Relaxed structures: F-43m ZnTe(100) on Pm-3m SrTiO3(100)

4 cells of ZnTe(100) on 5 of SrTiO3(100), with [01-1] along [012]; the film is strained by +1.4% and +1.4% in the plane and −1.6% along its normal. The learned potential PET-MAD placed the film on the substrate, for up to three pairs of terminations. DFT then relaxed up to 6 Å on each side of the interface, with the rest of the substrate held and the rest of the film rigid, and the same atoms of each slab alone.

The strained slab of F-43m ZnTe(100) alone (24 Te and 24 Zn atoms), relaxed in r2SCAN+rVV10:
48
Lattice="3.902 7.804 0 -7.804 3.902 0 0 0 28.8" pbc="T T F"
Te -2.078 2.683 6.816
Zn -0.983 4.872 6.759
Te -5.741 5.11 6.817
Te 0.112 7.061 6.816
Te -4.029 8.536 6.817
Zn -2.934 10.725 6.759
Zn -0.008 1.944 8.38
Zn -3.91 3.895 8.38
Zn 1.942 5.846 8.38
Zn -1.959 7.797 8.38
Te 0.955 3.901 9.905
Te -2.923 5.84 9.905
Te 2.93 7.791 9.905
Te -0.996 9.754 9.905
Zn -0.985 4.869 11.402
Zn -4.887 6.82 11.402
Zn 0.966 8.771 11.402
Zn -2.936 10.722 11.402
Te -1.96 2.918 12.899
Te -5.862 4.869 12.899
Te -0.009 6.82 12.899
Te -3.911 8.771 12.899
Zn -0.009 1.942 14.397
Zn -3.911 3.893 14.397
Zn 1.942 5.844 14.397
Zn -1.96 7.795 14.397
Te 0.966 3.893 15.894
Te -2.936 5.844 15.894
Te 2.917 7.795 15.894
Te -0.985 9.746 15.894
Zn -0.985 4.869 17.392
Zn -4.887 6.82 17.392
Zn 0.966 8.771 17.392
Zn -2.936 10.722 17.392
Te -1.968 2.908 18.889
Te -5.859 4.882 18.89
Te -0.006 6.833 18.89
Te -3.919 8.761 18.889
Zn -0.012 1.945 20.407
Zn -3.913 3.896 20.405
Zn 1.94 5.847 20.405
Zn -1.963 7.798 20.407
Te 0.727 4.016 21.973
Te -2.712 5.734 21.976
Zn -4.896 6.823 22.021
Te 3.141 7.685 21.976
Zn 0.956 8.774 22.021
Te -1.224 9.869 21.973

The interface (75 O, 25 Sr, 24 Te, 25 Ti and 24 Zn atoms), relaxed in r2SCAN+rVV10:
173
Lattice="3.902 7.804 0 -7.804 3.902 0 0 0 50.4" pbc="T T F"
O -1.954 1.948 7.376
O -5.856 5.85 7.376
O -1.954 5.85 7.376
O 1.948 5.85 7.376
O -1.954 9.752 7.376
Sr -7.8 3.904 7.584
Sr -3.898 3.904 7.584
Sr 0.004 3.904 7.584
Sr -3.898 7.806 7.584
Sr 0.004 7.806 7.584
O -0.001 1.949 9.322
Ti -1.95 1.952 9.276
O -5.854 3.9 9.321
O -1.952 3.9 9.321
O 1.95 3.9 9.321
Ti -5.852 5.854 9.276
O -3.903 5.851 9.322
Ti -1.95 5.854 9.276
O -0.001 5.851 9.322
Ti 1.952 5.854 9.276
O -1.952 7.802 9.321
O 1.95 7.802 9.321
O -3.903 9.753 9.322
Ti -1.95 9.756 9.276
O -0.001 9.753 9.322
O -1.952 1.949 11.287
Sr -7.802 3.903 11.33
Sr -3.9 3.903 11.33
Sr 0.002 3.903 11.33
O -5.854 5.851 11.287
O -1.952 5.851 11.287
O 1.95 5.851 11.287
Sr -3.9 7.805 11.33
Sr 0.002 7.805 11.33
O -1.952 9.753 11.287
O -3.902 1.951 13.222
Ti -1.951 1.951 13.222
O 0 1.951 13.222
O -5.853 3.902 13.222
O -1.951 3.902 13.222
O 1.951 3.902 13.222
Ti -5.853 5.853 13.222
O -3.902 5.853 13.222
Ti -1.951 5.853 13.222
O 0 5.853 13.222
Ti 1.951 5.853 13.222
O -1.951 7.804 13.222
O 1.951 7.804 13.222
O -3.902 9.755 13.222
Ti -1.951 9.755 13.222
Sr 0 0 15.173
O -1.951 1.951 15.173
Sr -3.902 3.902 15.173
Sr 0 3.902 15.173
O -5.853 5.853 15.173
O -1.951 5.853 15.173
O 1.951 5.853 15.173
Sr -3.902 7.804 15.173
Sr 0 7.804 15.173
O -1.951 9.755 15.173
O -3.902 1.951 17.124
Ti -1.951 1.951 17.124
O 0 1.951 17.124
O -5.853 3.902 17.124
O -1.951 3.902 17.124
O 1.951 3.902 17.124
Ti -5.853 5.853 17.124
O -3.902 5.853 17.124
Ti -1.951 5.853 17.124
O 0 5.853 17.124
Ti 1.951 5.853 17.124
O -1.951 7.804 17.124
O 1.951 7.804 17.124
O -3.902 9.755 17.124
Ti -1.951 9.755 17.124
Sr 0 0 19.075
O -1.951 1.951 19.075
Sr -3.902 3.902 19.075
Sr 0 3.902 19.075
O -5.853 5.853 19.075
O -1.951 5.853 19.075
O 1.951 5.853 19.075
Sr -3.902 7.804 19.075
Sr 0 7.804 19.075
O -1.951 9.755 19.075
O -3.89 9.75 20.922
O 0.014 1.939 21.016
Ti -1.979 1.958 21.019
O -5.837 3.893 21.022
O -1.937 3.896 20.996
Ti -5.88 5.864 21.025
O -3.892 5.854 21.014
Ti -1.978 5.857 21.029
Ti 1.937 5.854 20.992
O -5.84 7.804 21.027
O -1.925 7.792 21.02
O 1.954 7.81 21.013
Ti -1.99 9.772 20.984
O -3.899 1.95 21.068
O 0.026 5.845 21.061
O 2.139 5.9 22.946
O -2.116 9.717 22.947
Sr -0.01 0.035 23.034
O -1.887 1.986 22.994
O -5.836 5.843 22.982
O -1.975 5.796 22.989
Sr -3.924 7.786 23.036
Sr -0.032 7.789 22.995
Sr -0.081 3.877 23.077
Sr -3.867 3.956 23.061
O -5.799 3.886 24.735
O 1.953 3.905 24.724
O 0.07 5.85 24.706
O -0.012 9.741 24.697
Ti 1.867 5.805 24.755
O -1.923 7.807 24.835
Ti -1.928 9.832 24.751
Ti -2.025 1.843 24.879
O 0.046 1.934 24.92
Ti -5.93 5.875 24.872
O -3.856 5.86 24.93
Ti -2.028 5.981 24.907
O 1.98 7.799 24.862
O -1.918 3.867 25.067
O -3.852 9.747 25.126
Zn -1.922 3.882 27.037
Zn -3.896 9.764 27.109
Te -2.872 1.714 27.913
Te -6.651 4.061 27.928
Te -1.033 6.088 27.883
Te -5.056 7.66 27.913
Zn -4.817 2.912 29.428
Zn 0.922 4.896 29.425
Zn -0.869 0.937 29.475
Zn -3.029 6.868 29.46
Te 1.945 6.819 30.937
Te -1.948 8.79 30.933
Te -0.009 2.945 30.955
Te -3.892 4.87 30.954
Zn -1.951 3.905 32.444
Zn -5.853 5.856 32.444
Zn 0 7.807 32.444
Zn -3.902 9.758 32.444
Te -2.927 1.954 33.941
Te -6.829 3.905 33.941
Te -0.976 5.856 33.941
Te -4.878 7.807 33.941
Zn -0.976 0.978 35.438
Zn -4.878 2.929 35.438
Zn 0.975 4.88 35.438
Zn -2.927 6.831 35.438
Te 0 2.929 36.936
Te -3.902 4.88 36.936
Te 1.951 6.831 36.936
Te -1.951 8.782 36.936
Zn -1.951 3.905 38.433
Zn -5.853 5.856 38.433
Zn 0 7.807 38.433
Zn -3.902 9.758 38.433
Te -2.935 1.944 39.931
Te -6.826 3.918 39.931
Te -0.973 5.869 39.931
Te -4.886 7.797 39.931
Zn -0.979 0.981 41.448
Zn -4.879 2.932 41.446
Zn 0.974 4.883 41.446
Zn -2.93 6.834 41.448
Te -0.24 3.052 43.015
Te -3.679 4.77 43.018
Te 2.174 6.721 43.018
Te -2.191 8.905 43.015
Zn -5.863 5.86 43.063
Zn -0.01 7.811 43.063

The interface (75 O, 25 Sr, 24 Te, 25 Ti and 24 Zn atoms), relaxed in r2SCAN+rVV10:
173
Lattice="3.902 7.804 0 -7.804 3.902 0 0 0 51.84" pbc="T T F"
O -3.856 1.98 6.512
O 0.046 1.979 6.512
O -5.815 3.937 6.506
O -1.913 3.937 6.506
O -3.856 5.881 6.512
O 0.046 5.881 6.512
O -5.815 7.839 6.506
O -1.913 7.839 6.506
O 1.989 7.839 6.506
O -3.856 9.783 6.512
Ti -2.012 1.904 6.6
Ti -5.914 5.806 6.6
Ti -2.012 5.806 6.6
Ti 1.89 5.806 6.6
Ti -2.012 9.708 6.6
Sr -3.937 3.886 8.34
Sr -0.035 3.886 8.34
Sr -3.937 7.787 8.34
Sr -0.035 7.787 8.34
Sr 3.867 7.787 8.34
O -1.932 1.957 8.44
O -5.834 5.859 8.44
O -1.932 5.859 8.44
O 1.97 5.859 8.44
O -1.932 9.761 8.44
Ti -1.994 1.948 10.408
O -3.88 1.952 10.39
O 0.022 1.952 10.39
O -5.825 3.902 10.391
O -1.923 3.902 10.391
Ti -5.896 5.85 10.408
Ti -1.994 5.85 10.408
Ti 1.908 5.85 10.408
O -3.88 5.854 10.39
O 0.022 5.854 10.39
O -5.825 7.804 10.391
O -1.923 7.804 10.391
O 1.979 7.804 10.391
O -3.88 9.756 10.39
Ti -1.994 9.752 10.408
Sr 0 0 12.33
O -1.951 1.951 12.33
Sr -3.902 3.902 12.33
Sr 0 3.902 12.33
O -5.853 5.853 12.33
O -1.951 5.853 12.33
O 1.951 5.853 12.33
Sr -3.902 7.804 12.33
Sr 0 7.804 12.33
O -1.951 9.755 12.33
O -3.902 1.951 14.281
Ti -1.951 1.951 14.281
O 0 1.951 14.281
O -5.853 3.902 14.281
O -1.951 3.902 14.281
O 1.951 3.902 14.281
Ti -5.853 5.853 14.281
O -3.902 5.853 14.281
Ti -1.951 5.853 14.281
O 0 5.853 14.281
Ti 1.951 5.853 14.281
O -1.951 7.804 14.281
O 1.951 7.804 14.281
O -3.902 9.755 14.281
Ti -1.951 9.755 14.281
Sr 0 0 16.232
O -1.951 1.951 16.232
Sr -3.902 3.902 16.232
Sr 0 3.902 16.232
O -5.853 5.853 16.232
O -1.951 5.853 16.232
O 1.951 5.853 16.232
Sr -3.902 7.804 16.232
Sr 0 7.804 16.232
O -1.951 9.755 16.232
O -3.902 1.951 18.183
Ti -1.951 1.951 18.183
O 0 1.951 18.183
O -5.853 3.902 18.183
O -1.951 3.902 18.183
O 1.951 3.902 18.183
Ti -5.853 5.853 18.183
O -3.902 5.853 18.183
Ti -1.951 5.853 18.183
O 0 5.853 18.183
Ti 1.951 5.853 18.183
O -1.951 7.804 18.183
O 1.951 7.804 18.183
O -3.902 9.755 18.183
Ti -1.951 9.755 18.183
O -1.944 1.944 20.121
Sr -3.894 3.895 20.086
Sr 0 3.906 20.089
O -5.854 5.842 20.13
O -1.946 5.847 20.118
O 1.946 5.856 20.122
Sr -3.894 7.804 20.088
Sr 0.002 7.803 20.086
O -1.947 9.766 20.116
Sr -3.903 11.698 20.088
Ti -1.933 1.944 22.128
O 0.007 1.94 22.087
O -3.895 1.953 22.073
O -5.849 3.902 22.114
O -1.935 3.9 22.073
Ti -5.844 5.847 22.112
O -3.905 5.844 22.083
Ti 1.958 5.845 22.134
Ti -1.939 5.852 22.134
O 0.008 5.853 22.106
O -5.851 7.797 22.069
O -1.948 7.798 22.056
O 1.957 7.8 22.099
Ti -1.951 9.748 22.129
O -3.896 9.755 22.064
Sr -3.86 3.874 23.817
Sr -3.895 7.791 23.843
Sr -0.001 7.843 23.827
Sr 0.007 3.891 23.857
Sr -3.894 11.685 23.861
O -1.951 1.97 24.03
O 2.008 5.817 24.03
O -1.975 5.857 24.022
O -1.952 9.708 24.017
O -5.869 5.896 24.051
Te -5.469 4.972 26.73
Te 0.328 6.165 26.82
Zn -4.274 3.838 28.668
Zn 1.837 5.716 28.749
Zn -1.072 7.022 28.722
Zn -6.879 5.236 28.776
Te -0.635 9.332 29.988
Te 1.343 3.538 30.15
Te -2.608 5.398 30.092
Te 3.313 7.427 30.079
Zn -0.649 4.473 31.61
Zn -4.495 6.442 31.612
Zn 1.322 8.417 31.571
Zn -2.542 10.291 31.583
Te -1.593 2.529 33.092
Te -5.495 4.48 33.092
Te 0.358 6.431 33.092
Te -3.545 8.382 33.092
Zn 0.357 1.553 34.589
Zn -3.545 3.504 34.589
Zn 2.308 5.455 34.589
Zn -1.593 7.406 34.589
Te 1.333 3.504 36.087
Te -2.569 5.455 36.087
Te 3.284 7.406 36.087
Te -0.618 9.357 36.087
Zn -0.618 4.48 37.584
Zn -4.52 6.431 37.584
Zn 1.333 8.382 37.584
Zn -2.569 10.333 37.584
Te -1.593 2.529 39.082
Te -5.495 4.48 39.082
Te 0.358 6.431 39.082
Te -3.545 8.382 39.082
Zn 0.378 1.541 40.571
Zn -3.565 3.515 40.571
Zn 2.288 5.466 40.571
Zn -1.573 7.394 40.571
Te 1.331 3.506 42.086
Te -2.573 5.457 42.088
Te 3.28 7.408 42.088
Te -0.62 9.359 42.086
Zn -4.261 6.958 43.45
Zn 1.592 8.909 43.45
Zn -0.887 3.946 43.45
Zn -2.838 9.799 43.45
Te -1.61 2.531 45.366
Te -3.561 8.384 45.366

The strained slab of F-43m ZnTe(100) alone (24 Te and 24 Zn atoms), relaxed in r2SCAN+rVV10:
48
Lattice="3.902 7.804 0 -7.804 3.902 0 0 0 32" pbc="T T F"
Te -5.471 4.448 6.705
Te 0.382 6.399 6.705
Zn -4.046 3.75 8.617
Zn -6.885 5.169 8.617
Zn 1.807 5.701 8.617
Zn -1.032 7.12 8.617
Te 1.364 3.482 9.995
Te -2.54 5.434 9.995
Te 3.313 7.385 9.995
Te -0.587 9.335 9.995
Zn -0.6 4.434 11.509
Zn -4.482 6.424 11.511
Zn 1.371 8.376 11.511
Zn -2.551 10.287 11.509
Te -1.565 2.502 13.005
Te -5.467 4.454 13.005
Te 0.386 6.404 13.005
Te -3.516 8.355 13.005
Zn 0.386 1.527 14.502
Zn -3.516 3.478 14.502
Zn 2.337 5.429 14.502
Zn -1.565 7.38 14.502
Te 1.362 3.478 16
Te -2.54 5.429 16
Te 3.313 7.38 16
Te -0.589 9.331 16
Zn -0.589 4.453 17.497
Zn -4.491 6.404 17.497
Zn 1.362 8.355 17.497
Zn -2.54 10.306 17.497
Te -1.565 2.502 18.995
Te -5.467 4.454 18.995
Te 0.386 6.404 18.995
Te -3.516 8.355 18.995
Zn 0.407 1.515 20.484
Zn -3.536 3.489 20.483
Zn 2.317 5.44 20.483
Zn -1.544 7.368 20.484
Te 1.36 3.479 21.998
Te -2.544 5.431 22.001
Te 3.309 7.382 22.001
Te -0.591 9.332 21.998
Zn -0.858 3.92 23.363
Zn -4.232 6.932 23.363
Zn 1.621 8.883 23.363
Zn -2.809 9.773 23.363
Te -1.581 2.505 25.279
Te -3.532 8.358 25.279
